Relaxed point defects in HgSiCu2Te4 (I-42m)

Each is one defect in a periodic cell, named by the atoms that it adds and removes. Nearby atoms may have rearranged, and its site needn't be the most stable one. Unless it was free, the lattice is the bulk crystal's, which may come from another functional.

One Te vacancy (Cu12Hg6Si6Te23, charge +2), relaxed in r2SCAN:
47
Lattice="3.0755 -9.2266 -5.9223 3.0755 9.2266 -5.9223 9.2266 -3.0755 5.9223" pbc="T T T"
Cu 6.162 -3.045 -8.854
Te 7.556 -4.736 -7.545
Te 10.846 -1.466 -7.525
Te 4.743 -1.418 -7.49
Te 4.713 4.701 -7.513
Si 6.152 -6.167 -5.969
Si 12.272 -0.033 -5.972
Hg 9.219 -3.156 -5.928
Si 5.893 -0.251 -5.632
Te 4.827 -4.694 -4.355
Te 13.706 -1.441 -4.376
Te 4.715 7.563 -4.367
Te 7.605 -7.465 -4.331
Te 10.962 -4.695 -4.318
Te 7.596 -1.424 -4.27
Te 10.871 1.347 -4.321
Te 4.709 1.43 -4.262
Te 7.493 4.709 -4.315
Cu 6.541 -9.489 -3.409
Cu 2.793 -5.755 -3.432
Cu 9.311 -6.105 -2.985
Cu 12.293 3.034 -2.972
Cu 9.196 6.124 -2.987
Cu 6.165 -3.076 -2.887
Cu 12.342 -3.052 -2.9
Cu 3.024 -0.02 -2.927
Cu 9.227 -0.01 -2.88
Cu 6.151 3.043 -2.88
Te 10.593 -7.858 -1.653
Te 7.894 -4.455 -1.652
Te 4.484 -1.661 -1.59
Te 10.678 -1.652 -1.578
Te 1.637 1.667 -1.624
Te 7.826 1.659 -1.572
Te 10.625 4.46 -1.648
Si 3.056 -3.086 -0.032
Si 9.247 -3.037 0.008
Hg 6.153 0.002 0.014
Hg 12.231 0.039 0.031
Si 9.246 3.086 0.006
Hg 12.165 -6.27 0.052
Hg 6.482 -5.815 0.306
Te 10.622 -4.49 1.602
Te 7.808 -1.681 1.605
Te 10.631 1.701 1.644
Cu 9.216 -0.005 2.941
Hg 9.201 -3.103 5.839

One Te vacancy (Cu12Hg6Si6Te23, charge -2), relaxed in r2SCAN:
47
Lattice="3.0755 -9.2266 -5.9223 3.0755 9.2266 -5.9223 9.2266 -3.0755 5.9223" pbc="T T T"
Cu 6.175 -3 -8.803
Hg 7.753 1.613 -7.887
Te 7.627 -4.696 -7.513
Te 10.871 -1.39 -7.484
Te 4.772 4.715 -7.475
Te 4.847 -1.29 -7.422
Si 6.183 -6.073 -5.916
Hg 15.351 -3.024 -5.893
Si 12.26 0.071 -5.859
Si 6.396 0.186 -5.852
Hg 9.162 -2.995 -5.792
Hg 3.138 3.012 -5.812
Si 6.198 6.115 -5.822
Te 10.775 1.504 -4.467
Te 7.656 4.63 -4.456
Te 7.697 -7.431 -4.366
Te 4.837 -4.567 -4.365
Te 10.938 -4.669 -4.251
Te 13.728 -1.345 -4.285
Te 4.759 7.614 -4.301
Te 4.763 1.374 -4.19
Te 7.551 -1.429 -4.132
Cu 6.407 -9.239 -3.193
Cu 3.068 -5.899 -3.193
Cu 9.306 0.024 -2.962
Cu 12.27 2.974 -2.962
Cu 6.209 3.115 -2.955
Cu 9.151 6.115 -2.96
Cu 12.362 -3.019 -2.856
Cu 3.078 -0.035 -2.876
Cu 9.254 -6.025 -2.831
Cu 6.277 -3.147 -2.721
Te 10.654 -7.808 -1.563
Te 1.692 1.697 -1.559
Te 7.882 1.697 -1.586
Te 10.659 4.489 -1.585
Te 4.5 -1.689 -1.529
Te 10.65 -1.645 -1.515
Te 7.749 -4.646 -1.298
Hg 12.287 -6.002 -0.082
Si 9.208 -3.111 0.03
Hg 6.231 -0.001 -0.017
Si 9.242 3.121 0.057
Te 10.677 1.722 1.65
Te 10.616 -4.489 1.682
Te 7.83 -1.668 1.661
Cu 9.254 0.025 2.992

One Te vacancy (Cu12Hg6Si6Te23, charge +1, atomic moments summing to 0.6 μB), relaxed in r2SCAN:
47
Lattice="3.0755 -9.2266 -5.9223 3.0755 9.2266 -5.9223 9.2266 -3.0755 5.9223" pbc="T T T"
Cu 6.107 -3.043 -8.828
Te 7.549 -4.733 -7.531
Te 10.844 -1.479 -7.496
Te 4.779 -1.374 -7.452
Te 4.694 4.693 -7.496
Si 6.148 -6.165 -5.96
Si 6.25 0.102 -5.94
Si 6.116 6.14 -5.947
Hg 9.126 -3.091 -5.836
Hg 3.068 3.019 -5.802
Te 13.688 -1.447 -4.36
Te 7.597 -7.487 -4.322
Te 4.811 -4.707 -4.346
Te 10.935 -4.703 -4.332
Te 7.524 -1.408 -4.277
Te 10.861 1.329 -4.311
Te 4.733 1.356 -4.276
Te 7.48 4.703 -4.313
Te 4.691 7.548 -4.345
Cu 6.532 -9.515 -3.384
Cu 2.779 -5.762 -3.415
Cu 9.303 -6.116 -2.97
Cu 12.269 3.023 -2.96
Cu 9.181 6.112 -2.977
Cu 6.154 -3.078 -2.889
Cu 12.345 -3.099 -2.892
Cu 9.204 -0.065 -2.914
Cu 3.023 -0.039 -2.943
Cu 6.103 3.024 -2.921
Te 10.619 -7.839 -1.622
Te 7.881 -4.458 -1.642
Te 4.473 -1.672 -1.59
Te 10.682 -1.661 -1.572
Te 1.643 1.655 -1.622
Te 7.824 1.656 -1.61
Te 10.614 4.457 -1.627
Si 9.203 -9.253 -0.046
Hg 12.271 -6.167 -0.025
Si 9.251 -3.044 0.012
Hg 6.162 0.009 -0.004
Si 9.22 3.065 0.009
Hg 6.47 -5.832 0.308
Te 10.605 -4.517 1.605
Te 7.799 -1.687 1.612
Te 10.628 1.683 1.625
Cu 9.216 -0.007 2.949
Hg 9.195 -3.095 5.852

One Te vacancy (Cu12Hg6Si6Te23, charge -1, atomic moments summing to 0.6 μB), relaxed in r2SCAN:
47
Lattice="3.0755 -9.2266 -5.9223 3.0755 9.2266 -5.9223 9.2266 -3.0755 5.9223" pbc="T T T"
Cu 6.187 -3.01 -8.804
Hg 7.592 1.443 -7.795
Te 7.637 -4.704 -7.512
Te 10.883 -1.394 -7.483
Te 4.77 4.736 -7.476
Te 4.795 -1.366 -7.41
Si 6.199 -6.095 -5.916
Si 12.257 0.075 -5.851
Hg 9.209 -3.029 -5.82
Si 6.27 0.074 -5.842
Hg 3.113 3.053 -5.832
Si 6.216 6.126 -5.835
Te 10.781 1.54 -4.486
Te 7.683 4.648 -4.475
Te 7.681 -7.432 -4.32
Te 4.853 -4.629 -4.309
Te 13.733 -1.37 -4.294
Te 4.76 7.615 -4.299
Te 10.943 -4.678 -4.244
Te 7.594 -1.395 -4.176
Te 4.788 1.418 -4.226
Cu 6.392 -9.245 -3.167
Cu 3.047 -5.928 -3.158
Cu 9.339 0.059 -2.962
Cu 12.281 2.995 -2.975
Cu 6.244 3.144 -2.972
Cu 9.17 6.132 -2.984
Cu 12.369 -3.028 -2.851
Cu 3.091 0.006 -2.895
Cu 9.262 -6.02 -2.814
Cu 6.264 -3.091 -2.766
Te 10.648 -7.812 -1.559
Te 1.693 1.707 -1.568
Te 7.885 1.71 -1.586
Te 10.658 4.498 -1.6
Te 4.506 -1.648 -1.535
Te 10.67 -1.625 -1.532
Te 7.749 -4.586 -1.344
Hg 12.287 -12.269 0.014
Hg 12.256 -6.1 0.03
Si 9.218 -3.077 0.013
Hg 6.238 0.019 -0.001
Si 9.256 3.131 0.052
Te 10.679 1.726 1.65
Te 10.627 -4.453 1.673
Te 7.848 -1.651 1.655
Cu 9.255 0.039 2.994

One Si vacancy (Cu12Hg6Si5Te24, charge -4), loosely relaxed in r2SCAN:
47
Lattice="3.0755 -9.2266 -5.9223 3.0755 9.2266 -5.9223 9.2266 -3.0755 5.9223" pbc="T T T"
Hg 6.132 0.027 -11.79
Cu 6.062 -3.018 -8.834
Te 7.544 -4.723 -7.522
Te 10.857 -1.43 -7.518
Te 4.881 -1.251 -7.474
Te 7.446 1.287 -7.48
Te 4.755 4.718 -7.505
Hg 3.238 -2.944 -6.171
Si 6.135 -6.102 -5.925
Si 12.273 -0.012 -5.925
Hg 9.032 -2.988 -5.729
Hg 3.173 2.94 -5.715
Te 10.889 -4.724 -4.36
Te 7.462 -1.3 -4.352
Te 4.842 1.318 -4.377
Te 7.558 -7.544 -4.349
Te 4.749 -4.698 -4.334
Te 13.696 -1.369 -4.283
Te 10.882 1.394 -4.325
Te 7.543 4.722 -4.331
Te 4.746 7.556 -4.298
Cu 9.241 -6.152 -2.968
Cu 6.265 -3.048 -2.973
Cu 9.207 -0.111 -2.988
Cu 3.131 0.082 -2.994
Cu 6.051 3.031 -2.982
Cu 9.214 6.148 -2.969
Cu 6.113 -9.154 -2.927
Cu 3.182 -6.183 -2.93
Cu 12.356 -3.147 -2.931
Te 7.839 1.671 -1.683
Te 10.636 -7.82 -1.574
Te 7.845 -4.504 -1.558
Te 4.491 -1.682 -1.633
Te 10.682 -1.674 -1.572
Te 1.653 1.662 -1.582
Te 10.645 4.467 -1.599
Hg 6.042 -6.279 -0.233
Hg 6.136 0.046 -0.077
Si 3.079 -3.066 0.002
Si 9.276 -3.081 0.002
Si 9.193 3.06 -0.005
Te 10.672 -4.48 1.601
Te 7.815 -1.662 1.568
Te 10.631 1.681 1.577
Cu 9.265 -6.17 2.95
Cu 9.227 0.003 2.959

One Si vacancy (Cu12Hg6Si5Te24, charge -2), loosely relaxed in r2SCAN:
47
Lattice="3.0755 -9.2266 -5.9223 3.0755 9.2266 -5.9223 9.2266 -3.0755 5.9223" pbc="T T T"
Hg 6.144 0.031 -11.787
Cu 6.026 -3.018 -8.871
Te 7.526 -4.693 -7.539
Te 10.841 -1.413 -7.536
Te 4.84 -1.291 -7.456
Te 4.765 4.687 -7.51
Te 7.424 1.273 -7.395
Hg 3.202 -2.974 -6.133
Si 6.139 -6.123 -5.938
Si 12.283 -0.014 -5.935
Si 6.135 6.143 -5.892
Hg 9.045 -2.937 -5.802
Hg 3.214 2.924 -5.774
Te 7.554 -7.551 -4.351
Te 10.876 -4.717 -4.379
Te 10.903 1.421 -4.352
Te 4.74 -4.72 -4.341
Te 13.698 -1.385 -4.28
Te 7.467 -1.289 -4.276
Te 4.868 1.317 -4.279
Te 7.558 4.722 -4.328
Te 4.736 7.569 -4.283
Cu 9.238 -6.139 -2.996
Cu 12.349 -3.169 -2.956
Cu 6.222 -3.052 -2.983
Cu 9.263 -0.068 -3.003
Cu 3.126 0.059 -2.974
Cu 6.082 -9.111 -2.915
Cu 3.201 -6.211 -2.927
Cu 6.092 3.064 -2.944
Te 10.624 -7.812 -1.597
Te 7.832 -4.497 -1.596
Te 4.468 -1.699 -1.598
Te 10.701 -1.684 -1.595
Te 1.643 1.659 -1.605
Te 7.862 1.672 -1.641
Te 10.669 4.486 -1.607
Hg 6.043 -6.257 -0.24
Hg 6.139 0.029 -0.06
Si 9.259 -3.081 -0.007
Si 9.229 3.083 -0.02
Te 10.668 -4.49 1.59
Te 7.815 -1.661 1.568
Te 10.638 1.653 1.562
Cu 9.277 -6.18 2.958
Cu 6.141 -3.072 2.953
Cu 9.217 0.012 2.957

One Si vacancy (Cu12Hg6Si5Te24, charge -3, atomic moments summing to 0.7 μB), loosely relaxed in r2SCAN:
47
Lattice="3.0755 -9.2266 -5.9223 3.0755 9.2266 -5.9223 9.2266 -3.0755 5.9223" pbc="T T T"
Hg 6.136 0.029 -11.786
Cu 6.037 -3.017 -8.857
Cu 9.166 0.1 -8.841
Te 7.533 -4.707 -7.536
Te 10.849 -1.416 -7.529
Te 4.858 -1.271 -7.46
Te 4.764 4.698 -7.51
Te 7.43 1.277 -7.431
Hg 3.215 -2.963 -6.156
Si 6.139 -6.112 -5.929
Si 12.281 -0.017 -5.927
Si 6.141 6.148 -5.899
Hg 9.032 -2.944 -5.792
Hg 3.21 2.92 -5.762
Te 10.872 -4.716 -4.382
Te 7.554 -7.55 -4.349
Te 4.742 -4.708 -4.339
Te 13.697 -1.382 -4.277
Te 7.473 -1.29 -4.295
Te 4.861 1.316 -4.303
Te 10.897 1.416 -4.349
Te 7.555 4.719 -4.329
Te 4.738 7.564 -4.288
Cu 9.238 -6.142 -2.99
Cu 6.234 -3.046 -2.979
Cu 9.255 -0.075 -2.997
Cu 3.121 0.072 -2.978
Cu 9.215 6.151 -2.965
Cu 3.197 -6.204 -2.932
Cu 12.347 -3.17 -2.949
Cu 6.085 3.051 -2.949
Te 7.86 1.673 -1.65
Te 10.623 -7.815 -1.588
Te 7.836 -4.497 -1.583
Te 4.47 -1.693 -1.614
Te 10.691 -1.684 -1.586
Te 1.644 1.663 -1.591
Te 10.659 4.476 -1.603
Hg 6.041 -6.267 -0.248
Hg 6.137 0.035 -0.068
Si 9.265 -3.083 -0.001
Si 9.218 3.074 -0.007
Te 10.67 -4.487 1.596
Te 7.814 -1.663 1.569
Te 10.64 1.657 1.566
Cu 9.274 -6.178 2.956
Cu 9.217 0.009 2.959

One Si vacancy (Cu12Hg6Si5Te24, charge -1, atomic moments summing to 0.7 μB), loosely relaxed in r2SCAN:
47
Lattice="3.0755 -9.2266 -5.9223 3.0755 9.2266 -5.9223 9.2266 -3.0755 5.9223" pbc="T T T"
Hg 6.141 0.018 -11.797
Cu 6.051 -3.045 -8.854
Cu 9.179 0.085 -8.834
Te 7.539 -4.713 -7.527
Te 10.85 -1.423 -7.527
Te 4.845 -1.309 -7.462
Te 4.745 4.702 -7.508
Te 7.454 1.311 -7.422
Si 6.136 -6.145 -5.934
Si 12.281 -0.016 -5.925
Si 6.139 6.147 -5.902
Hg 9.073 -2.957 -5.805
Hg 3.191 2.947 -5.771
Te 10.875 -4.727 -4.363
Te 7.554 -7.556 -4.333
Te 4.739 -4.721 -4.341
Te 13.702 -1.398 -4.276
Te 7.478 -1.295 -4.297
Te 4.863 1.333 -4.311
Te 10.896 1.428 -4.349
Te 7.561 4.728 -4.335
Te 4.728 7.564 -4.281
Cu 9.241 -6.143 -2.979
Cu 6.22 -3.052 -2.992
Cu 9.26 -0.068 -3.007
Cu 3.121 0.065 -2.99
Cu 6.1 3.065 -2.964
Cu 3.176 -6.175 -2.916
Cu 12.337 -3.17 -2.936
Te 10.627 -7.82 -1.589
Te 7.821 -4.496 -1.602
Te 4.475 -1.683 -1.609
Te 10.695 -1.68 -1.591
Te 1.638 1.653 -1.613
Te 7.853 1.668 -1.639
Te 10.663 4.492 -1.607
Hg 6.059 -6.243 -0.211
Hg 12.41 -6.047 -0.211
Hg 6.146 0.026 -0.051
Si 9.247 -3.073 -0.008
Si 9.229 3.081 -0.024
Te 10.668 -4.489 1.578
Te 7.812 -1.656 1.575
Te 10.639 1.659 1.571
Cu 6.143 -3.072 2.947
Cu 9.269 -6.168 2.955
Cu 9.217 0.015 2.954

One interstitial Te atom (Cu12Hg6Si6Te25, charge -2), loosely relaxed in r2SCAN:
49
Lattice="3.0755 -9.2266 -5.9223 3.0755 9.2266 -5.9223 9.2266 -3.0755 5.9223" pbc="T T T"
Cu 9.173 -0.058 -8.888
Te 4.759 4.958 -7.684
Te 7.529 1.401 -7.588
Te 4.764 -1.46 -7.537
Te 10.794 -1.392 -7.463
Te 7.572 -4.608 -7.305
Hg 4.016 2.111 -6.984
Si 5.69 0.39 -6.033
Hg 9.04 3.131 -5.965
Si 6.097 -6.069 -5.865
Si 12.122 0.126 -5.895
Si 6.055 6.141 -5.892
Hg 15.23 -2.973 -5.831
Hg 8.984 -2.743 -5.625
Te 2.935 3.212 -4.526
Te 4.645 -4.646 -4.358
Te 10.662 -4.51 -4.292
Te 13.549 -1.3 -4.3
Te 7.224 -1.104 -4.317
Te 10.722 1.499 -4.281
Te 4.629 7.528 -4.322
Te 7.446 -7.497 -4.241
Te 7.457 4.764 -4.241
Te 4.819 1.259 -3.717
Cu 3.319 5.542 -3.489
Cu 3.067 -6.117 -2.978
Cu 6.072 -2.995 -2.991
Cu 9.032 0.098 -2.987
Cu 9.127 -6.084 -2.886
Cu 9.157 6.214 -2.918
Cu 12.269 -3.078 -2.845
Cu 2.89 -0.103 -2.661
Cu 6.18 3.205 -2.66
Te 10.337 -1.691 -1.724
Te 10.502 -7.828 -1.578
Te 7.646 -4.462 -1.578
Te 10.554 4.557 -1.56
Te 4.465 -1.682 -1.45
Te 1.542 1.689 -1.45
Te 7.808 1.714 -1.443
Hg 12.15 -6.046 -0.103
Si 9.092 -3.025 -0.038
Si 9.005 3.329 0.05
Hg 6.035 0.085 0.074
Te 10.541 -4.387 1.588
Te 7.776 -1.614 1.621
Te 10.003 2.249 2.027
Cu 9.824 -0.323 2.298
Cu 9.093 -6.035 2.91

One interstitial Te atom (Cu12Hg6Si6Te25, charge -1, atomic moments summing to 0.7 μB), loosely relaxed in r2SCAN:
49
Lattice="3.0755 -9.2266 -5.9223 3.0755 9.2266 -5.9223 9.2266 -3.0755 5.9223" pbc="T T T"
Cu 9.105 -0.002 -8.877
Cu 6.004 3.054 -8.785
Te 4.767 5.042 -7.67
Te 4.686 -1.423 -7.497
Te 10.771 -1.338 -7.5
Te 7.485 1.403 -7.47
Te 7.489 -4.597 -7.354
Hg 4.045 2.062 -7.069
Si 6.068 -6.076 -5.857
Hg 15.239 -2.992 -5.925
Si 5.9 0.124 -5.894
Si 12.105 0.139 -5.893
Hg 9.045 3.147 -5.867
Si 6.074 6.216 -5.904
Hg 9.067 -2.805 -5.766
Te 2.939 3.24 -4.705
Te 13.546 -1.34 -4.37
Te 4.591 -4.726 -4.289
Te 10.66 -4.514 -4.26
Te 7.323 -1.277 -4.264
Te 4.611 7.579 -4.338
Te 7.424 -7.484 -4.225
Te 10.727 1.487 -4.235
Te 7.443 4.825 -4.237
Te 4.891 1.301 -3.851
Cu 3.38 5.502 -3.617
Cu 8.987 0.135 -2.956
Cu 9.129 -6.091 -2.872
Cu 6.036 -3.082 -2.938
Cu 12.221 -2.994 -2.815
Cu 2.993 -0.075 -2.768
Cu 6.153 3.254 -2.674
Te 10.272 -1.677 -1.718
Te 10.501 -7.84 -1.577
Te 10.509 4.578 -1.577
Te 7.639 -4.508 -1.539
Te 4.51 -1.634 -1.459
Te 1.602 1.674 -1.505
Te 7.755 1.758 -1.433
Hg 12.136 -6.121 -0.03
Si 9.078 -3.036 -0.028
Hg 6.051 0.096 0.12
Si 9.007 3.335 0.071
Te 10.545 -4.383 1.596
Te 7.811 -1.584 1.641
Te 10.046 2.28 2.056
Cu 9.89 -0.29 2.294
Cu 9.07 -6.005 2.923
Cu 6.076 -2.958 2.986

One interstitial Hg atom (Cu12Hg7Si6Te24, charge +1, atomic moments summing to 0.7 μB), relaxed in r2SCAN:
49
Lattice="3.0755 -9.2266 -5.9223 3.0755 9.2266 -5.9223 9.2266 -3.0755 5.9223" pbc="T T T"
Cu 9.222 -0.08 -8.917
Cu 6.13 -3.096 -8.838
Te 7.559 1.358 -7.555
Te 4.626 4.614 -7.6
Te 7.588 -4.72 -7.502
Te 4.739 -1.418 -7.51
Te 10.856 -1.446 -7.378
Si 6.01 6.018 -6.021
Si 6.138 -6.066 -5.907
Hg 3.09 -3.065 -5.889
Si 6.149 -0.014 -5.91
Si 12.325 0.006 -5.882
Hg 9.15 -3.107 -5.788
Te 7.498 4.651 -4.39
Te 4.634 7.499 -4.39
Te 4.735 -4.709 -4.298
Te 10.947 -4.723 -4.304
Te 7.528 -1.386 -4.255
Te 13.728 -1.418 -4.312
Te 4.751 1.392 -4.313
Te 10.893 1.412 -4.329
Te 7.507 -7.364 -4.219
Cu 3.099 -6.175 -2.977
Cu 3.081 0.006 -2.953
Cu 9.265 -0.02 -2.966
Cu 9.311 -6.098 -2.896
Cu 6.16 -3.086 -2.908
Cu 12.334 -3.063 -2.933
Cu 6.119 3.053 -2.934
Te 7.943 1.771 -1.681
Te 10.668 4.556 -1.66
Te 10.65 -7.814 -1.563
Te 7.837 -4.473 -1.573
Te 4.379 -1.768 -1.639
Te 10.649 -1.681 -1.597
Te 1.726 1.709 -1.605
Hg 6.176 -6.211 -0.086
Si 9.301 -3.108 0.011
Hg 12.287 -0.052 0.021
Si 9.31 3.171 -0.015
Hg 6.746 0.551 0.421
Hg 4.796 -1.295 1.242
Te 10.669 -4.504 1.618
Te 10.656 1.696 1.579
Te 8.02 -1.732 1.706
Cu 9.214 -6.15 2.943
Cu 6.07 -3.058 2.901
Cu 9.284 0.082 3.023
Hg 9.223 -2.983 5.842

One interstitial Si atom (Cu12Hg6Si7Te24, charge +2), relaxed in r2SCAN:
49
Lattice="3.0755 -9.2266 -5.9223 3.0755 9.2266 -5.9223 9.2266 -3.0755 5.9223" pbc="T T T"
Cu 6.148 -3.071 -8.872
Cu 9.289 -0.078 -8.877
Te 7.524 -4.778 -7.543
Te 4.766 -1.395 -7.538
Te 7.615 1.414 -7.54
Te 4.785 4.784 -7.534
Te 10.832 -1.476 -7.243
Hg 3.101 3.134 -5.969
Si 6.093 -6.151 -5.935
Hg 3.097 -3.042 -5.936
Si 6.179 0.012 -5.942
Hg 8.988 -3.303 -5.698
Te 4.778 1.45 -4.382
Te 4.67 7.584 -4.36
Te 7.578 -7.5 -4.324
Te 4.751 -4.719 -4.333
Te 10.93 -4.725 -4.278
Te 13.718 -1.361 -4.256
Te 7.585 -1.349 -4.297
Te 10.941 1.436 -4.27
Te 7.548 4.676 -4.344
Cu 6.203 -3.07 -3.018
Cu 3.142 0.012 -3.04
Cu 3.116 -6.123 -2.935
Cu 9.262 -6.133 -2.93
Cu 12.325 -3.051 -2.923
Cu 9.276 0.015 -2.942
Cu 6.139 3.055 -2.929
Cu 9.157 6.189 -2.946
Te 4.547 -1.647 -1.686
Te 10.671 -7.805 -1.61
Te 7.834 -4.463 -1.626
Te 10.658 -1.652 -1.583
Te 1.7 1.63 -1.647
Te 7.875 1.708 -1.633
Te 10.636 4.524 -1.594
Hg 12.227 -12.149 -0.054
Hg 6.28 -6.205 -0.067
Hg 6.225 0.081 -0.106
Si 9.272 -3.099 -0.012
Si 3.133 -2.998 -0.003
Si 9.24 3.11 0.023
Si 9.307 -9.141 0.058
Te 10.663 -4.48 1.598
Te 7.884 -1.673 1.602
Te 10.648 1.685 1.59
Si 4.693 -1.484 1.782
Cu 9.254 -6.105 3.006
Cu 9.263 0.012 2.987

One interstitial Si atom (Cu12Hg6Si7Te24, charge +1, atomic moments summing to 0.6 μB), relaxed in r2SCAN:
49
Lattice="3.0755 -9.2266 -5.9223 3.0755 9.2266 -5.9223 9.2266 -3.0755 5.9223" pbc="T T T"
Cu 6.122 -3.082 -8.875
Te 7.521 -4.775 -7.551
Te 7.601 1.402 -7.565
Te 4.751 -1.408 -7.523
Te 4.844 4.848 -7.454
Te 10.83 -1.466 -7.298
Hg 3.124 3.162 -6.015
Si 6.08 -6.123 -5.928
Hg 3.079 -3.06 -5.917
Si 6.174 0.012 -5.95
Hg 9.033 -3.272 -5.751
Te 4.771 1.449 -4.391
Te 4.598 7.611 -4.357
Te 7.545 -7.456 -4.336
Te 4.742 -4.699 -4.326
Te 10.932 -4.729 -4.281
Te 7.599 -1.343 -4.314
Te 7.581 4.602 -4.339
Te 13.716 -1.345 -4.247
Te 10.966 1.443 -4.248
Cu 6.2 -9.306 -3.013
Cu 6.229 -3.072 -3.025
Cu 3.135 0.035 -3.029
Cu 3.097 -6.08 -2.904
Cu 9.26 -6.136 -2.935
Cu 12.327 -3.051 -2.924
Cu 9.277 0.02 -2.94
Cu 6.139 3.028 -2.917
Te 4.552 -1.647 -1.726
Te 10.654 -7.826 -1.613
Te 7.838 -4.48 -1.608
Te 10.656 -1.658 -1.581
Te 1.688 1.64 -1.624
Te 7.851 1.674 -1.599
Te 10.602 4.519 -1.616
Hg 12.189 -12.175 -0.04
Hg 6.26 -6.247 -0.041
Si 9.298 -3.127 -0.004
Hg 6.238 0.032 -0.049
Si 9.234 3.101 0.017
Si 9.285 -9.158 0.062
Si 3.246 -2.897 0.111
Te 10.683 -4.492 1.611
Te 7.939 -1.725 1.609
Te 10.637 1.67 1.581
Si 4.681 -1.447 1.664
Cu 6.047 -3.029 2.904
Cu 9.262 0.005 2.981
Cu 9.287 -6.108 3.054

Te in place of one Cu atom (Cu11Hg6Si6Te25, charge +3), loosely relaxed in r2SCAN:
48
Lattice="3.0755 -9.2266 -5.9223 3.0755 9.2266 -5.9223 9.2266 -3.0755 5.9223" pbc="T T T"
Cu 6.171 -3.089 -8.886
Te 6.123 3.092 -8.823
Te 7.591 -4.762 -7.576
Te 4.759 -1.437 -7.554
Te 10.899 -1.446 -7.536
Te 7.863 1.149 -7.283
Te 4.432 4.946 -7.33
Si 6.221 -6.168 -5.962
Hg 9.215 -3.109 -5.97
Si 6.114 -0.085 -5.861
Te 4.942 -4.453 -4.548
Te 13.524 -1.649 -4.503
Te 7.592 -7.54 -4.327
Te 10.866 -4.758 -4.35
Te 7.597 -1.446 -4.304
Te 4.77 1.407 -4.304
Te 10.888 1.392 -4.27
Te 7.535 4.747 -4.315
Te 4.737 7.567 -4.299
Cu 6.252 -9.282 -3.066
Cu 9.249 -6.156 -2.957
Cu 6.194 3.057 -2.956
Cu 12.236 -3.166 -2.903
Cu 6.225 -3.039 -2.864
Cu 3.098 0.014 -2.945
Cu 9.212 -0.015 -2.939
Te 10.631 -7.85 -1.624
Te 7.856 -4.508 -1.597
Te 4.493 -1.654 -1.6
Te 10.605 -1.696 -1.612
Te 1.684 1.7 -1.637
Te 7.825 1.655 -1.607
Te 10.577 4.526 -1.602
Hg 0.168 -0.104 -0.176
Hg 12.081 -5.997 -0.134
Si 9.15 -9.175 -0.038
Si 9.197 -3.06 0.02
Si 3.114 -3.013 0.032
Hg 6.171 0.009 -0.016
Si 9.218 3.061 0.003
Hg 6.267 -6.014 0.125
Hg 12.132 -0.166 0.155
Te 10.62 -4.425 1.642
Te 7.808 -1.647 1.603
Te 10.622 1.69 1.638
Cu 9.124 -6.05 2.9
Cu 6.138 -3.066 2.903
Cu 9.227 -0.003 2.954

Te in place of one Cu atom (Cu11Hg6Si6Te25, charge +1), loosely relaxed in r2SCAN:
48
Lattice="3.0755 -9.2266 -5.9223 3.0755 9.2266 -5.9223 9.2266 -3.0755 5.9223" pbc="T T T"
Cu 6.15 -3.069 -8.871
Te 7.602 -4.73 -7.56
Te 10.86 -1.434 -7.591
Te 4.739 -1.403 -7.525
Te 4.83 4.812 -7.472
Te 7.844 1.247 -7.17
Si 6.201 -6.103 -5.952
Si 12.154 0.029 -5.959
Hg 3.111 3.211 -5.956
Hg 9.219 -3.057 -5.935
Si 6.103 6.237 -5.861
Si 6.098 -0.032 -5.828
Te 13.326 -1.839 -4.755
Te 4.863 -4.509 -4.471
Te 7.51 -7.532 -4.297
Te 10.812 -4.78 -4.304
Te 7.543 -1.44 -4.265
Te 4.722 1.443 -4.311
Te 10.895 1.41 -4.252
Te 7.503 4.83 -4.251
Te 4.705 7.615 -4.266
Te 3.382 -6.86 -3.584
Cu 6.179 -9.248 -2.973
Cu 3.094 0.018 -2.951
Cu 6.174 3.064 -2.962
Cu 9.18 -6.185 -2.932
Cu 12.19 -3.152 -2.861
Cu 9.212 -0.013 -2.935
Cu 12.339 3.036 -2.88
Cu 6.161 -3.035 -2.803
Te 1.694 1.747 -1.661
Te 10.592 -7.84 -1.59
Te 7.86 -4.466 -1.562
Te 7.808 1.668 -1.594
Te 10.603 4.424 -1.645
Te 4.471 -1.607 -1.529
Te 10.654 -1.619 -1.548
Hg 0.239 -0.182 -0.298
Hg 12.082 -5.987 -0.102
Si 9.231 -3.008 0.045
Hg 6.142 0.067 0.025
Si 9.198 3.086 0.024
Hg 6.277 -5.901 0.245
Te 7.795 -1.631 1.622
Te 10.613 1.705 1.623
Te 10.586 -4.431 1.682
Cu 6.184 -3.073 2.975
Cu 9.204 0.034 2.953

Cu in place of one Te atom (Cu13Hg6Si6Te23, charge -1), loosely relaxed in r2SCAN:
48
Lattice="3.0755 -9.2266 -5.9223 3.0755 9.2266 -5.9223 9.2266 -3.0755 5.9223" pbc="T T T"
Hg 6.139 0.034 -11.779
Te 7.785 -1.5 -10.002
Cu 6.088 -3.074 -8.822
Cu 7.12 0.768 -7.942
Te 7.576 -4.769 -7.578
Te 4.804 4.752 -7.468
Te 4.547 -1.581 -7.428
Te 10.867 -1.426 -7.418
Si 6.118 -0.059 -6.096
Si 6.159 -6.132 -5.937
Hg 9.112 -3.099 -5.856
Hg 3.092 3.025 -5.929
Si 12.295 -0.002 -5.791
Si 6.179 6.221 -5.793
Te 10.792 1.502 -4.484
Te 7.635 4.677 -4.471
Te 7.66 -7.488 -4.375
Te 4.774 -4.695 -4.35
Te 4.772 1.358 -4.379
Te 10.896 -4.721 -4.311
Te 7.496 -1.378 -4.33
Te 13.785 -1.402 -4.126
Cu 9.254 0.033 -3.054
Cu 6.184 3.094 -3.059
Cu 3.106 0.002 -2.957
Cu 12.26 2.979 -2.957
Cu 9.154 6.103 -2.959
Cu 6.329 -9.074 -2.901
Cu 3.262 -6.121 -2.857
Cu 9.261 -6.102 -2.882
Cu 6.213 -3.089 -2.904
Cu 12.287 -3.097 -2.876
Te 7.842 1.694 -1.654
Te 10.594 -7.902 -1.575
Te 4.489 -1.658 -1.58
Te 10.595 -1.637 -1.603
Te 1.669 1.658 -1.592
Te 10.662 4.489 -1.561
Te 7.809 -4.513 -1.501
Hg 5.634 -6.639 -1.246
Hg 6.219 -0.003 -0.077
Hg 12.092 -6.197 0.043
Si 9.203 -3.063 0.017
Si 9.214 3.087 0.011
Te 7.788 -1.664 1.63
Te 10.641 1.663 1.58
Te 10.577 -4.462 1.677
Cu 9.236 -0.001 2.961
